Relaxed structures: Pm-3m TbMg(100) on Fddd TiSi2(111)

6 cells of TbMg(100) on 4 of TiSi2(111), with [010] along [2-1-1]; the film is strained by +4.5% and −0.1% in the plane and −2.5% along its normal. The learned potential PET-MAD placed the film on the substrate, for up to three pairs of terminations. DFT then relaxed up to 6 Å on each side of the interface, with the rest of the substrate held and the rest of the film rigid, and the same atoms of each slab alone.

The interface (24 Mg, 64 Si, 24 Tb and 32 Ti atoms), relaxed in r2SCAN+rVV10:
144
Lattice="5.956 4.729 0 -7.1139 9.4581 0 0 0 43.2" pbc="T T F"
Si -1.162 3.969 7.337
Si 3.594 3.969 7.337
Si -4.719 8.698 7.337
Si 0.037 8.698 7.337
Si 0.135 2.034 7.915
Si -3.422 6.763 7.915
Si 1.334 6.763 7.915
Si -2.223 11.492 7.915
Ti 1.261 4.309 8.26
Ti -2.296 9.039 8.26
Ti 2.461 9.038 8.26
Ti -1.096 13.767 8.26
Ti -1.121 6.267 9.06
Ti 3.636 6.267 9.06
Ti -4.678 10.996 9.06
Ti 0.079 10.996 9.06
Si -1.075 3.755 9.671
Si 3.681 3.755 9.671
Si -4.632 8.484 9.671
Si 0.124 8.484 9.671
Si 0.089 0.939 10.402
Si -3.468 5.668 10.402
Si 1.288 5.668 10.402
Si -2.269 10.397 10.402
Si 1.218 3.168 10.674
Si -2.339 7.897 10.674
Si 2.418 7.897 10.674
Si -1.139 12.626 10.674
Si -1.183 5.144 11.648
Si 3.574 5.143 11.648
Si -4.74 9.873 11.648
Si 0.017 9.872 11.648
Ti -1.125 2.582 11.958
Ti -4.682 7.311 11.958
Ti 0.074 7.311 11.958
Ti -3.483 12.04 11.958
Ti 1.241 4.511 12.864
Ti -2.316 9.24 12.864
Ti 2.441 9.24 12.864
Ti -1.116 13.969 12.864
Si 1.262 1.989 13.188
Si -2.295 6.718 13.188
Si 2.461 6.718 13.188
Si -1.096 11.447 13.188
Si -1.116 3.903 14.118
Si 3.64 3.903 14.118
Si -4.673 8.632 14.118
Si 0.083 8.632 14.118
Si 0.021 6.131 14.398
Si 4.777 6.131 14.398
Si -3.536 10.86 14.398
Si 1.22 10.86 14.398
Si 1.2 3.315 15.327
Si -2.357 8.044 15.327
Si 2.399 8.044 15.327
Si -1.158 12.773 15.327
Ti -2.337 5.522 15.652
Ti 2.42 5.522 15.652
Ti -5.894 10.251 15.652
Ti -1.137 10.251 15.652
Ti -1.164 2.708 16.579
Ti -4.729 7.437 16.567
Ti 0.043 7.423 16.603
Ti -3.527 12.162 16.576
Si 4.826 4.9 16.86
Si -3.498 9.628 16.887
Si 1.256 9.646 16.907
Si 0.057 4.919 16.979
Si -2.294 6.853 17.83
Si 2.461 6.869 17.841
Si -1.13 11.554 17.843
Si 1.248 2.118 17.863
Si -2.372 4.339 18.088
Si 2.369 4.318 18.105
Si -5.929 9.044 18.116
Si -1.169 9.04 18.107
Si 4.804 6.231 18.921
Si -3.536 10.946 18.96
Si 1.113 11.019 18.974
Si -0.007 6.222 19.27
Ti 1.178 8.494 19.385
Ti -2.331 13.18 19.42
Ti -3.532 8.46 19.454
Ti 0.076 3.667 19.633
Ti 2.558 5.668 20.189
Ti -2.485 5.751 20.18
Ti -1.168 10.275 20.237
Ti -5.859 10.242 20.252
Si -2.481 3.326 20.502
Si 2.464 3.11 20.57
Si -1.164 7.774 20.892
Si -0.082 12.54 20.982
Si -1.061 1.721 21.437
Si 1.325 10.46 21.422
Si -3.432 10.688 21.535
Si 1.408 4.621 22.106
Tb 4.415 3.942 22.647
Tb 1.455 7.556 22.563
Tb -3.559 8.08 22.688
Tb -1.277 4.808 22.818
Tb 1.238 1.907 23.052
Tb -0.843 10.428 23.192
Mg 4.264 6.751 24.616
Mg -3.951 5.372 24.734
Mg 1.52 4.666 24.767
Mg -1.002 7.571 24.84
Mg -6.192 8.465 24.856
Mg -3.407 10.757 24.913
Tb 4.133 4.081 26.584
Tb -1.264 4.825 26.578
Tb 1.726 7.335 26.592
Tb -3.604 8.007 26.636
Tb 1.043 1.79 26.657
Tb -0.642 10.396 26.678
Mg -1.561 2.131 28.467
Mg 1.417 4.496 28.467
Mg -3.932 5.284 28.467
Mg -0.954 7.649 28.467
Mg -6.303 8.437 28.467
Mg -3.325 10.801 28.467
Tb 1.114 1.737 30.315
Tb 4.092 4.102 30.315
Tb -1.257 4.89 30.315
Tb 1.721 7.254 30.315
Tb -3.629 8.043 30.315
Tb -0.651 10.407 30.315
Mg -1.558 2.132 32.141
Mg 1.419 4.496 32.141
Mg -3.93 5.285 32.141
Mg -0.952 7.649 32.141
Mg -6.301 8.437 32.141
Mg -3.323 10.802 32.141
Tb 1.115 1.735 34.013
Tb 4.093 4.1 34.013
Tb -1.256 4.888 34.013
Tb 1.722 7.252 34.013
Tb -3.627 8.041 34.013
Tb -0.649 10.405 34.013
Mg -1.557 2.128 35.899
Mg 1.421 4.492 35.899
Mg -3.928 5.281 35.899
Mg -0.95 7.645 35.899
Mg -6.299 8.433 35.899
Mg -3.321 10.798 35.899

The strained slab of Pm-3m TbMg(100) alone (24 Mg and 24 Tb atoms), relaxed in r2SCAN+rVV10:
48
Lattice="5.956 4.729 0 -7.1139 9.4581 0 0 0 25.92" pbc="T T F"
Tb 1.106 1.7 6.5
Tb 4.084 4.064 6.5
Tb -1.265 4.853 6.5
Tb 1.713 7.217 6.5
Tb -3.637 8.005 6.5
Tb -0.659 10.37 6.5
Mg -1.568 2.097 8.278
Mg 1.41 4.461 8.278
Mg -3.94 5.249 8.278
Mg -0.962 7.614 8.278
Mg -6.311 8.402 8.278
Mg -3.333 10.767 8.278
Tb 1.102 1.7 10.13
Tb 4.08 4.065 10.13
Tb -1.269 4.853 10.13
Tb 1.709 7.217 10.13
Tb -3.64 8.005 10.13
Tb -0.662 10.37 10.13
Mg -1.571 2.094 11.987
Mg 1.407 4.459 11.987
Mg -3.942 5.247 11.987
Mg -0.965 7.611 11.987
Mg -6.314 8.399 11.987
Mg -3.336 10.764 11.987
Tb 1.103 1.7 13.835
Tb 4.081 4.064 13.835
Tb -1.268 4.853 13.835
Tb 1.71 7.217 13.835
Tb -3.639 8.005 13.835
Tb -0.661 10.37 13.835
Mg -1.569 2.095 15.662
Mg 1.409 4.459 15.662
Mg -3.94 5.247 15.662
Mg -0.962 7.612 15.662
Mg -6.312 8.4 15.662
Mg -3.334 10.764 15.662
Tb 1.105 1.698 17.533
Tb 4.083 4.062 17.533
Tb -1.267 4.851 17.533
Tb 1.711 7.215 17.533
Tb -3.638 8.003 17.533
Tb -0.66 10.368 17.533
Mg -1.567 2.091 19.42
Mg 1.411 4.455 19.42
Mg -3.939 5.243 19.42
Mg -0.961 7.608 19.42
Mg -6.31 8.396 19.42
Mg -3.332 10.76 19.42

The interface (24 Mg, 64 Si, 24 Tb and 32 Ti atoms), relaxed in r2SCAN+rVV10:
144
Lattice="5.956 4.729 0 -7.1139 9.4581 0 0 0 40.96" pbc="T T F"
Si -1.162 3.969 6.581
Si 3.594 3.969 6.581
Si -4.719 8.698 6.581
Si 0.037 8.698 6.581
Si 0.135 2.034 7.16
Si -3.422 6.763 7.16
Si 1.334 6.763 7.16
Si -2.223 11.492 7.16
Ti 1.261 4.309 7.504
Ti -2.296 9.039 7.504
Ti 2.461 9.038 7.504
Ti -1.096 13.767 7.504
Ti -1.121 6.267 8.304
Ti 3.636 6.267 8.304
Ti -4.678 10.996 8.304
Ti 0.079 10.996 8.304
Si -1.075 3.755 8.916
Si 3.681 3.755 8.916
Si -4.632 8.484 8.916
Si 0.124 8.484 8.916
Si 0.089 0.939 9.646
Si -3.468 5.668 9.646
Si 1.288 5.668 9.646
Si -2.269 10.397 9.646
Si 1.218 3.168 9.918
Si -2.339 7.897 9.918
Si 2.418 7.897 9.918
Si -1.139 12.626 9.918
Si -1.183 5.144 10.892
Si 3.574 5.143 10.892
Si -4.74 9.873 10.892
Si 0.017 9.872 10.892
Ti -1.125 2.582 11.202
Ti -4.682 7.311 11.202
Ti 0.074 7.311 11.202
Ti -3.483 12.04 11.202
Ti 1.241 4.511 12.109
Ti -2.316 9.24 12.109
Ti 2.441 9.24 12.109
Ti -1.116 13.969 12.109
Si 1.262 1.989 12.433
Si -2.295 6.718 12.433
Si 2.461 6.718 12.433
Si -1.096 11.447 12.433
Si -1.116 3.903 13.362
Si 3.64 3.903 13.362
Si -4.673 8.632 13.362
Si 0.083 8.632 13.362
Si 0.021 6.131 13.643
Si 4.777 6.131 13.643
Si -3.536 10.86 13.643
Si 1.22 10.86 13.643
Si 1.2 3.315 14.572
Si -2.357 8.044 14.572
Si 2.399 8.044 14.572
Si -1.158 12.773 14.572
Ti -2.337 5.522 14.896
Ti 2.42 5.522 14.896
Ti -5.894 10.251 14.896
Ti -1.137 10.251 14.896
Ti -1.167 2.725 15.811
Ti -4.716 7.426 15.826
Ti 0.036 7.444 15.84
Ti -3.518 12.165 15.818
Si 0.071 4.92 16.149
Si 4.807 4.92 16.091
Si -3.501 9.637 16.143
Si 1.267 9.633 16.153
Si 1.249 2.125 17.064
Si -2.311 6.848 17.116
Si 2.445 6.861 17.105
Si -1.139 11.561 17.08
Si 2.369 4.321 17.329
Si -2.372 4.371 17.344
Si -5.95 9.031 17.301
Si -1.189 9.064 17.391
Si -1.129 1.501 18.167
Si 1.155 10.987 18.248
Si 0.056 6.264 18.267
Si -3.555 10.95 18.272
Ti -2.384 13.203 18.578
Ti 0.022 3.746 18.703
Ti -3.571 8.444 18.691
Ti 1.214 8.512 18.726
Ti -5.95 10.281 19.395
Ti 2.518 5.504 19.514
Ti -2.279 5.581 19.605
Si 3.577 7.806 19.577
Ti -1.267 10.365 19.567
Si 2.322 3.022 19.783
Si -0.077 12.568 19.842
Si -1.025 7.788 19.929
Si 4.861 5.882 20.641
Si 0.275 5.648 20.712
Si -3.689 10.122 20.742
Si 1.341 10.633 20.71
Mg -2.656 12.717 21.45
Mg 2.016 7.426 21.686
Mg -2.962 7.731 21.681
Mg -1.135 3.864 21.873
Mg 1.289 1.623 22.031
Mg -0.45 9.478 22.136
Tb -5.833 7.914 22.98
Tb 1.812 4.343 23.23
Tb -0.57 6.754 23.392
Tb -3.073 10.38 23.538
Tb -3.618 5.055 23.562
Tb 4.619 6.093 23.552
Mg 1.399 1.306 25.206
Mg -0.363 9.871 25.242
Mg -0.903 4.209 25.255
Mg 2.058 6.884 25.283
Mg -3.259 7.669 25.268
Mg -2.651 12.993 25.286
Tb -1.219 1.642 27.12
Tb 1.759 4.007 27.12
Tb -3.59 4.795 27.12
Tb -0.612 7.159 27.12
Tb -5.961 7.947 27.12
Tb -2.983 10.312 27.12
Mg 1.456 1.248 28.968
Mg 4.434 3.612 28.968
Mg -0.915 4.401 28.968
Mg 2.063 6.765 28.968
Mg -3.287 7.553 28.968
Mg -0.309 9.918 28.968
Tb -1.22 1.643 30.825
Tb 1.758 4.007 30.825
Tb -3.591 4.796 30.825
Tb -0.613 7.16 30.825
Tb -5.962 7.948 30.825
Tb -2.984 10.313 30.825
Mg 1.458 1.25 32.676
Mg 4.436 3.615 32.676
Mg -0.913 4.403 32.676
Mg 2.065 6.768 32.676
Mg -3.284 7.556 32.676
Mg -0.306 9.92 32.676
Tb -1.217 1.641 34.455
Tb 1.761 4.006 34.455
Tb -3.588 4.794 34.455
Tb -0.61 7.158 34.455
Tb -5.959 7.947 34.455
Tb -2.981 10.311 34.455

The strained slab of Pm-3m TbMg(100) alone (24 Mg and 24 Tb atoms), relaxed in r2SCAN+rVV10:
48
Lattice="5.956 4.729 0 -7.1139 9.4581 0 0 0 25.92" pbc="T T F"
Mg 1.43 1.25 6.46
Mg 4.408 3.614 6.46
Mg -0.942 4.402 6.46
Mg 2.036 6.767 6.46
Mg -3.313 7.555 6.46
Mg -0.335 9.92 6.46
Tb 1.732 4.009 8.393
Tb 4.71 6.373 8.393
Tb -0.639 7.161 8.393
Tb 2.339 9.526 8.393
Tb -3.01 10.314 8.393
Tb -0.032 12.679 8.393
Mg 1.429 1.25 10.244
Mg 4.407 3.615 10.244
Mg -0.943 4.403 10.244
Mg 2.035 6.768 10.244
Mg -3.314 7.556 10.244
Mg -0.336 9.92 10.244
Tb 1.731 4.009 12.085
Tb 4.709 6.374 12.085
Tb -0.64 7.162 12.085
Tb 2.338 9.526 12.085
Tb -3.011 10.315 12.085
Tb -0.033 12.679 12.085
Mg 1.428 1.25 13.933
Mg 4.406 3.615 13.933
Mg -0.943 4.403 13.933
Mg 2.035 6.768 13.933
Mg -3.315 7.556 13.933
Mg -0.337 9.92 13.933
Tb 1.73 4.01 15.79
Tb 4.708 6.374 15.79
Tb -0.641 7.163 15.79
Tb 2.337 9.527 15.79
Tb -3.012 10.315 15.79
Tb -0.034 12.68 15.79
Mg 1.431 1.253 17.641
Mg 4.409 3.617 17.641
Mg -0.941 4.406 17.641
Mg 2.037 6.77 17.641
Mg -3.312 7.558 17.641
Mg -0.334 9.923 17.641
Tb 1.733 4.008 19.42
Tb 4.711 6.373 19.42
Tb -0.638 7.161 19.42
Tb 2.34 9.525 19.42
Tb -3.009 10.314 19.42
Tb -0.031 12.678 19.42
